Relaxed structures: I-42d CuAlSe2(110) on F-43m CdTe(100)

3 cells of CuAlSe2(110) on 6 of CdTe(100), with [1-11] along [001]; the film is strained by +1.9% and −3.7% in the plane and +0.9% along its normal. The learned potential PET-MAD placed the film on the substrate, for up to three pairs of terminations. DFT then relaxed up to 6 Å on each side of the interface, with the rest of the substrate held and the rest of the film rigid, and the same atoms of each slab alone.

The interface (36 Al, 42 Cd, 36 Cu, 72 Se and 42 Te atoms), relaxed in r2SCAN+rVV10:
228
Lattice="4.6152 4.6152 0 -13.8457 13.8457 0 0 0 60.48" pbc="T T F"
Cd 2.305 2.304 7.732
Cd -2.311 6.919 7.732
Cd -6.926 11.534 7.732
Te -0.323 2.311 7.768
Te -4.938 6.926 7.768
Te 0.319 6.923 7.764
Te -9.553 11.541 7.768
Te -4.296 11.539 7.764
Te -8.912 16.154 7.764
Cd 0 0.001 9.444
Cd -4.615 4.616 9.444
Cd 0 4.618 9.448
Cd -9.23 9.232 9.444
Cd -4.615 9.233 9.448
Cd -9.23 13.849 9.448
Te -2.309 4.63 11.095
Te 2.308 4.602 11.095
Te -6.925 9.245 11.095
Te -2.307 9.217 11.095
Te -6.922 13.833 11.095
Te -11.54 13.861 11.095
Cd -2.308 2.308 12.72
Cd 2.308 2.308 12.72
Cd -6.923 6.923 12.72
Cd -2.308 6.923 12.72
Cd -11.538 11.538 12.72
Cd -6.923 11.538 12.72
Te 0 2.308 14.351
Te -4.615 6.923 14.351
Te 0 6.923 14.351
Te -9.23 11.538 14.351
Te -4.615 11.538 14.351
Te -9.23 16.153 14.351
Cd 0 0 15.983
Cd -4.615 4.615 15.983
Cd 0 4.615 15.983
Cd -9.23 9.23 15.983
Cd -4.615 9.23 15.983
Cd -9.23 13.846 15.983
Te -2.308 4.615 17.615
Te 2.308 4.615 17.615
Te -6.923 9.23 17.615
Te -2.308 9.23 17.615
Te -11.538 13.846 17.615
Te -6.923 13.846 17.615
Cd -2.308 2.308 19.247
Cd 2.308 2.308 19.247
Cd -6.923 6.923 19.247
Cd -2.308 6.923 19.247
Cd -11.538 11.538 19.247
Cd -6.923 11.538 19.247
Te 0 2.308 20.878
Te -4.615 6.923 20.878
Te 0 6.923 20.878
Te -9.23 11.538 20.878
Te -4.615 11.538 20.878
Te -9.23 16.153 20.878
Cd 0 0 22.51
Cd -4.615 4.615 22.51
Cd 0 4.615 22.51
Cd -9.23 9.23 22.51
Cd -4.615 9.23 22.51
Cd -9.23 13.846 22.51
Te -6.927 9.262 24.021
Te -2.324 9.01 24.058
Te -6.938 13.943 24.134
Te 2.32 4.579 24.2
Te -2.294 4.696 24.185
Te -11.506 13.823 24.257
Cd -2.464 11.446 25.406
Cd -1.625 2.351 25.483
Cd -6.771 11.562 25.611
Cd -11.365 16.136 25.947
Cd -2.653 6.927 25.988
Cd -11.467 11.485 25.978
Te -4.557 11.803 27.187
Te -5.066 6.555 27.267
Te -8.898 11.141 27.523
Te 0.117 2.299 27.608
Te -9.104 16.348 27.656
Cd -4.828 9.188 27.819
Te -0.969 7.473 28.231
Cd -9.281 13.741 28.419
Cd -0.12 4.881 28.488
Se 1.892 6.039 30.132
Al -9.145 10.696 30.304
Se -10.882 12.325 30.267
Se -3.651 5.351 30.444
Al -2.547 7.485 30.418
Se -4.211 9.178 30.418
Se -5.345 13.075 30.381
Se -11.443 16.074 30.582
Cu -3.796 11.393 31.025
Cu -2.314 3.531 31.083
Al 3.141 4.376 31.085
Cu -9.991 14.234 31.204
Cu 0.694 6.106 32.229
Se -7.56 10.771 32.206
Cu -5.648 9.254 32.341
Al -4.916 5.248 32.442
Se -1.204 7.653 32.427
Al -6.495 12.896 32.44
Se -0.479 3.915 32.515
Se -6.593 7.01 32.508
Cu -11.663 12.289 32.483
Se -8.133 14.696 32.533
Al 1.131 2.141 32.579
Se -13.582 13.786 32.621
Se 1.755 6.213 34.444
Cu -2.6 7.628 34.406
Se -4.389 9.266 34.44
Cu -8.704 10.602 34.357
Al -3.385 11.416 34.426
Se -5.153 13.063 34.431
Al -1.89 3.776 34.463
Cu 3.435 4.524 34.539
Se -3.606 5.439 34.459
Se -10.454 12.308 34.515
Al -9.543 14.495 34.454
Se -11.296 16.147 34.494
Cu 1.207 2.222 36.439
Se -0.542 3.878 36.436
Cu -4.947 5.299 36.439
Se -6.696 6.955 36.436
Cu -6.485 12.991 36.439
Se -8.234 14.647 36.436
Al 0.441 6.034 36.459
Se -1.281 7.715 36.456
Al -5.713 9.111 36.459
Se -7.435 10.791 36.456
Al -11.867 12.188 36.459
Se -13.588 13.868 36.456
Cu -1.868 3.761 38.442
Al 3.517 4.496 38.423
Se -3.618 5.417 38.447
Se 1.795 6.177 38.428
Al -2.637 7.573 38.423
Se -4.358 9.254 38.428
Al -8.791 10.65 38.423
Cu -3.407 11.453 38.442
Se -10.512 12.331 38.428
Se -5.157 13.109 38.447
Cu -9.56 14.53 38.442
Se -11.311 16.186 38.447
Al 1.21 2.188 40.436
Se -0.512 3.868 40.433
Al -4.944 5.265 40.436
Cu 0.438 6.068 40.415
Se -6.666 6.945 40.433
Se -1.311 7.724 40.412
Cu -5.716 9.145 40.415
Se -7.465 10.801 40.412
Cu -11.87 12.222 40.415
Al -6.482 12.957 40.436
Se -13.618 13.878 40.412
Se -8.204 14.637 40.433
Al -1.868 3.727 42.4
Cu 3.516 4.531 42.418
Se -3.589 5.408 42.405
Se 1.766 6.186 42.423
Cu -2.638 7.607 42.418
Se -4.388 9.263 42.423
Cu -8.791 10.684 42.418
Al -3.406 11.419 42.4
Se -10.541 12.34 42.423
Se -5.128 13.1 42.405
Al -9.56 14.496 42.4
Se -11.281 16.177 42.405
Cu 1.207 2.222 44.392
Se -0.542 3.878 44.389
Cu -4.947 5.299 44.392
Al 0.441 6.034 44.413
Se -6.696 6.955 44.389
Se -1.281 7.715 44.41
Al -5.713 9.111 44.413
Se -7.435 10.791 44.41
Al -11.867 12.188 44.413
Cu -6.485 12.991 44.392
Se -13.588 13.868 44.41
Se -8.234 14.647 44.389
Cu -1.868 3.761 46.395
Al 3.517 4.496 46.376
Se -3.618 5.417 46.4
Se 1.795 6.177 46.381
Al -2.637 7.573 46.376
Se -4.358 9.254 46.381
Al -8.791 10.65 46.376
Cu -3.407 11.453 46.395
Se -10.512 12.331 46.381
Se -5.157 13.109 46.4
Cu -9.56 14.53 46.395
Se -11.311 16.186 46.4
Al 1.218 2.22 48.389
Se -0.529 3.868 48.371
Al -4.935 5.297 48.389
Cu 0.453 6.062 48.409
Se -6.682 6.944 48.371
Se -1.284 7.738 48.368
Cu -5.701 9.139 48.409
Se -7.438 10.815 48.368
Cu -11.854 12.216 48.409
Al -6.474 12.989 48.389
Se -13.591 13.892 48.368
Se -8.221 14.636 48.371
Al -1.902 3.666 50.347
Se -3.531 5.455 50.307
Al -3.441 11.358 50.347
Se -5.069 13.147 50.307
Al -9.594 14.435 50.347
Se -11.223 16.224 50.307
Se 1.849 6.079 50.37
Se -4.304 9.156 50.37
Se -10.458 12.232 50.37
Cu 3.899 4.472 50.596
Cu -2.254 7.548 50.596
Cu -8.408 10.625 50.596
Cu 0.755 2.054 51.699
Al -0.074 6.104 51.744
Al -6.228 9.181 51.744
Cu -0.783 9.746 51.699
Cu -6.937 12.823 51.699
Al -7.766 16.873 51.744
Se -0.648 3.896 52.343
Se -6.802 6.973 52.343
Se -8.34 14.665 52.343
Se -1.302 7.743 52.76
Se -7.456 10.819 52.76
Se -13.61 13.896 52.76

The strained slab of I-42d CuAlSe2(110) alone (36 Al, 36 Cu and 72 Se atoms), relaxed in r2SCAN+rVV10:
144
Lattice="4.6152 4.6152 0 -13.8457 13.8457 0 0 0 35.84" pbc="T T F"
Se 1.773 6.202 6.557
Se -4.381 9.279 6.557
Se -10.534 12.355 6.557
Se -3.717 5.429 6.986
Se -5.256 13.121 6.986
Se -11.409 16.197 6.986
Cu -2.316 3.583 7.622
Al 2.996 4.566 7.598
Al -3.158 7.644 7.599
Al -9.311 10.72 7.598
Cu -3.855 11.275 7.622
Cu -10.009 14.351 7.623
Cu 0.826 6.003 8.723
Cu -5.328 9.08 8.724
Cu -11.484 12.16 8.723
Al 1.183 2.123 8.985
Se -0.453 3.907 9.026
Al -4.97 5.2 8.985
Se -6.606 6.984 9.026
Se -1.22 7.61 8.961
Se -7.374 10.687 8.961
Al -6.509 12.892 8.985
Se -13.528 13.764 8.961
Se -8.144 14.677 9.026
Cu 3.536 4.516 10.928
Cu -2.618 7.593 10.928
Cu -8.772 10.671 10.928
Al -1.859 3.753 10.95
Se -3.61 5.402 10.966
Se 1.79 6.192 10.961
Se -4.364 9.269 10.962
Al -3.398 11.446 10.95
Se -10.518 12.346 10.961
Se -5.149 13.094 10.966
Al -9.551 14.522 10.95
Se -11.302 16.17 10.966
Cu 1.207 2.217 12.943
Se -0.541 3.872 12.94
Cu -4.946 5.293 12.943
Se -6.695 6.949 12.94
Cu -6.485 12.986 12.943
Se -8.233 14.641 12.94
Al 0.441 6.028 12.964
Se -1.281 7.709 12.96
Al -5.712 9.105 12.964
Se -7.434 10.786 12.96
Al -11.866 12.182 12.964
Se -13.588 13.863 12.96
Cu -1.868 3.756 14.946
Al 3.517 4.491 14.927
Se 1.796 6.172 14.932
Al -2.637 7.568 14.927
Se -4.358 9.248 14.932
Al -8.79 10.645 14.927
Cu -3.406 11.448 14.946
Se -10.512 12.325 14.932
Cu -9.56 14.525 14.946
Se -3.618 5.411 14.951
Se -5.156 13.103 14.951
Se -11.31 16.18 14.951
Al 1.21 2.183 16.941
Se -0.511 3.863 16.937
Al -4.943 5.259 16.941
Cu 0.438 6.063 16.92
Se -6.665 6.94 16.937
Se -1.311 7.719 16.917
Cu -5.716 9.139 16.92
Se -7.464 10.795 16.917
Cu -11.869 12.216 16.92
Al -6.482 12.951 16.941
Se -13.618 13.872 16.917
Se -8.204 14.632 16.937
Al -1.867 3.722 18.904
Cu 3.516 4.525 18.923
Se -3.589 5.402 18.909
Se 1.766 6.181 18.928
Cu -2.637 7.602 18.923
Se -4.387 9.257 18.928
Cu -8.791 10.679 18.923
Al -3.406 11.414 18.904
Se -10.541 12.334 18.928
Se -5.127 13.095 18.909
Al -9.559 14.491 18.904
Se -11.281 16.171 18.909
Cu 1.207 2.217 20.896
Se -0.541 3.872 20.894
Cu -4.946 5.293 20.896
Al 0.441 6.028 20.917
Se -6.695 6.949 20.894
Se -1.281 7.709 20.914
Al -5.712 9.105 20.917
Se -7.434 10.786 20.914
Al -11.866 12.182 20.917
Cu -6.485 12.986 20.896
Se -13.588 13.863 20.914
Se -8.233 14.641 20.894
Cu -1.868 3.756 22.899
Al 3.517 4.491 22.881
Se -3.618 5.411 22.904
Se 1.796 6.172 22.886
Al -2.637 7.568 22.881
Se -4.358 9.248 22.886
Al -8.79 10.645 22.881
Cu -3.406 11.448 22.899
Se -10.512 12.325 22.886
Se -5.156 13.103 22.904
Cu -9.56 14.525 22.899
Se -11.31 16.18 22.904
Al 1.219 2.215 24.893
Se -0.528 3.862 24.876
Al -4.935 5.292 24.893
Cu 0.453 6.056 24.913
Se -6.682 6.939 24.876
Se -1.284 7.732 24.872
Cu -5.7 9.133 24.913
Se -7.437 10.809 24.872
Cu -11.854 12.21 24.913
Al -6.473 12.984 24.893
Se -13.591 13.886 24.872
Se -8.22 14.631 24.876
Se -3.53 5.45 26.812
Se -5.069 13.142 26.812
Se -11.222 16.218 26.812
Al -1.902 3.66 26.851
Se 1.85 6.073 26.874
Se -4.304 9.15 26.874
Al -3.44 11.352 26.851
Se -10.457 12.227 26.874
Al -9.594 14.429 26.851
Cu 3.9 4.466 27.1
Cu -2.254 7.543 27.1
Cu -8.408 10.62 27.1
Cu 0.755 2.049 28.204
Al -0.074 6.098 28.249
Al -6.227 9.175 28.249
Cu -0.783 9.741 28.204
Cu -6.937 12.818 28.204
Al -7.766 16.867 28.249
Se -0.648 3.89 28.847
Se -6.801 6.967 28.847
Se -8.34 14.659 28.847
Se -1.302 7.737 29.264
Se -7.456 10.814 29.264
Se -13.609 13.891 29.264

The interface (36 Al, 42 Cd, 36 Cu, 72 Se and 42 Te atoms), relaxed in r2SCAN+rVV10:
228
Lattice="4.6152 4.6152 0 -13.8457 13.8457 0 0 0 60.48" pbc="T T F"
Te -0.024 2.299 6.695
Te -4.64 6.915 6.695
Te -9.255 11.53 6.695
Cd 0.002 0.595 8.766
Cd 0.013 4.02 8.756
Cd -4.614 5.21 8.766
Cd -4.602 8.635 8.756
Cd -9.229 9.825 8.766
Cd -9.217 13.25 8.756
Te -2.304 4.622 10.28
Te 2.309 4.622 10.291
Te -6.919 9.237 10.28
Te -2.306 9.238 10.291
Te -11.534 13.852 10.28
Te -6.921 13.853 10.291
Cd -2.283 6.926 11.935
Cd 2.286 6.935 11.937
Cd -6.898 11.541 11.935
Cd -2.329 11.551 11.937
Cd -11.514 16.157 11.935
Cd -6.944 16.166 11.937
Te 0 2.308 13.557
Te -4.615 6.923 13.557
Te 0 6.923 13.557
Te -9.23 11.538 13.557
Te -4.615 11.538 13.557
Te -9.23 16.153 13.557
Cd 0 0 15.189
Cd -4.615 4.615 15.189
Cd 0 4.615 15.189
Cd -9.23 9.23 15.189
Cd -4.615 9.23 15.189
Cd -9.23 13.846 15.189
Te -2.308 4.615 16.821
Te 2.308 4.615 16.821
Te -6.923 9.23 16.821
Te -2.308 9.23 16.821
Te -11.538 13.846 16.821
Te -6.923 13.846 16.821
Cd -2.308 2.308 18.452
Cd 2.308 2.308 18.452
Cd -6.923 6.923 18.452
Cd -2.308 6.923 18.452
Cd -11.538 11.538 18.452
Cd -6.923 11.538 18.452
Te 0 2.308 20.084
Te -4.615 6.923 20.084
Te 0 6.923 20.084
Te -9.23 11.538 20.084
Te -4.615 11.538 20.084
Te -9.23 16.153 20.084
Cd 0 0 21.716
Cd -4.615 4.615 21.716
Cd 0 4.615 21.716
Cd -9.23 9.23 21.716
Cd -4.615 9.23 21.716
Cd -9.23 13.846 21.716
Te -2.308 4.615 23.348
Te 2.308 4.615 23.348
Te -6.923 9.23 23.348
Te -2.308 9.23 23.348
Te -11.538 13.846 23.348
Te -6.923 13.846 23.348
Cd -2.32 6.935 24.928
Cd -11.395 11.547 24.913
Cd -2.532 11.566 24.932
Cd 2.319 6.893 24.966
Cd -6.807 11.579 25.046
Cd -11.359 16.192 25.111
Te -0.095 6.303 26.494
Te -4.724 6.823 26.481
Te -0.018 2.109 26.608
Te -9.19 11.708 26.639
Te -8.897 16.215 26.706
Te -4.586 11.299 26.752
Cd -0.063 8.839 27.454
Cd -8.719 9.163 27.799
Cd -0.94 4.097 28.321
Cd -13.075 13.811 28.529
Cd -9.314 13.894 28.506
Cd -5.207 7.956 28.963
Te -11.259 15.808 29.45
Te -6.834 10.117 29.556
Te -3.259 4.4 29.754
Se 2.36 5.217 31.056
Se -8.597 13.103 31.072
Se -5.419 6.848 31.347
Se -4.601 12.171 31.507
Se -1.246 6.298 31.604
Al 1.018 7.056 31.571
Se -12.476 13.347 31.581
Al -10.41 14.565 31.62
Al -7.071 8.574 31.672
Cu -3.299 7.451 32.121
Cu -6.523 13.514 32.071
Cu -0.294 1.179 32.157
Cu 2.409 4.189 33.236
Cu -8.426 11.846 33.245
Cu -5.182 5.58 33.428
Se 0.216 3.063 33.483
Se -3.546 3.837 33.529
Al -1.407 4.867 33.506
Se -2.871 9.286 33.544
Se -10.632 10.705 33.524
Al -4.671 10.915 33.521
Se -6.864 9.99 33.574
Se -10.127 15.945 33.558
Al -7.92 16.799 33.618
Al -0.006 1.685 35.449
Se 2.461 5.285 35.448
Se -1.339 6.149 35.526
Se -5.205 6.867 35.482
Cu 0.872 7.077 35.483
Al -3.035 7.85 35.467
Cu -6.891 8.576 35.52
Se -4.477 12.243 35.503
Se -8.325 12.981 35.453
Se -12.264 13.705 35.466
Al -6.151 13.962 35.49
Cu -10.053 14.641 35.592
Se 0.147 2.995 37.466
Se -3.709 3.795 37.487
Al 2.303 3.978 37.49
Cu -1.509 4.744 37.469
Al -5.389 5.516 37.49
Se -2.93 9.149 37.466
Se -6.786 9.948 37.487
Se -10.622 10.688 37.466
Cu -4.586 10.898 37.469
Al -8.466 11.67 37.49
Cu -12.278 12.436 37.469
Se -9.863 16.102 37.487
Cu 0.03 1.669 39.472
Se 2.446 5.333 39.458
Se -1.391 6.073 39.477
Se -5.246 6.871 39.458
Al 0.765 7.054 39.453
Cu -3.047 7.823 39.472
Al -6.927 8.592 39.453
Se -4.468 12.226 39.477
Se -8.323 13.025 39.458
Se -12.16 13.765 39.477
Cu -6.124 13.976 39.472
Al -10.004 14.746 39.453
Se -3.699 3.765 41.443
Cu 2.337 3.975 41.446
Cu -5.355 5.513 41.446
Se -6.776 9.918 41.443
Cu -8.432 11.667 41.446
Se -9.853 16.072 41.443
Se 0.137 3.026 41.463
Al -1.543 4.747 41.467
Se -2.94 9.179 41.463
Se -10.632 10.717 41.463
Al -4.62 10.901 41.467
Al -12.312 12.439 41.467
Al -0.004 1.669 43.43
Se -1.4 6.102 43.435
Cu 0.799 7.053 43.449
Al -3.081 7.823 43.43
Cu -6.893 8.592 43.449
Se -4.477 12.255 43.435
Se -12.169 13.794 43.435
Al -6.158 13.977 43.43
Cu -9.97 14.745 43.449
Se 2.455 5.303 43.454
Se -5.237 6.842 43.454
Se -8.314 12.995 43.454
Se 0.147 2.995 45.42
Se -3.709 3.795 45.44
Al 2.303 3.978 45.444
Cu -1.509 4.744 45.423
Al -5.389 5.516 45.444
Se -2.93 9.149 45.42
Se -6.786 9.948 45.44
Se -10.622 10.688 45.42
Cu -4.586 10.898 45.423
Al -8.466 11.67 45.444
Cu -12.278 12.436 45.423
Se -9.863 16.102 45.44
Cu 0.03 1.669 47.426
Se 2.446 5.333 47.412
Se -1.391 6.073 47.431
Se -5.246 6.871 47.412
Al 0.765 7.054 47.407
Cu -3.047 7.823 47.426
Al -6.927 8.592 47.407
Se -4.468 12.226 47.431
Se -8.323 13.025 47.412
Se -12.16 13.765 47.431
Cu -6.124 13.976 47.426
Al -10.004 14.746 47.407
Se 0.136 3.009 49.402
Se -3.686 3.792 49.398
Cu 2.33 3.99 49.439
Al -1.511 4.756 49.42
Cu -5.362 5.529 49.439
Se -2.941 9.162 49.402
Se -6.763 9.945 49.398
Se -10.633 10.701 49.402
Al -4.588 10.909 49.42
Cu -8.438 11.682 49.439
Al -12.28 12.448 49.42
Se -9.839 16.099 49.398
Se -1.353 6.16 51.338
Se -4.43 12.314 51.338
Se -12.122 13.852 51.338
Al -0.065 1.635 51.378
Se 2.347 5.387 51.4
Se -5.345 6.925 51.4
Al -3.142 7.789 51.378
Se -8.421 13.079 51.4
Al -6.219 13.943 51.378
Cu 0.74 7.437 51.626
Cu -6.952 8.975 51.626
Cu -10.029 15.129 51.626
Cu -1.677 4.292 52.73
Cu -4.754 10.446 52.73
Cu -7.831 16.6 52.73
Al 2.372 3.463 52.775
Al -0.704 9.617 52.775
Al -8.397 11.155 52.775
Se 0.164 2.889 53.373
Se -2.913 9.043 53.373
Se -5.989 15.197 53.373
Se -3.681 3.773 53.79
Se -6.758 9.927 53.79
Se -9.834 16.081 53.79
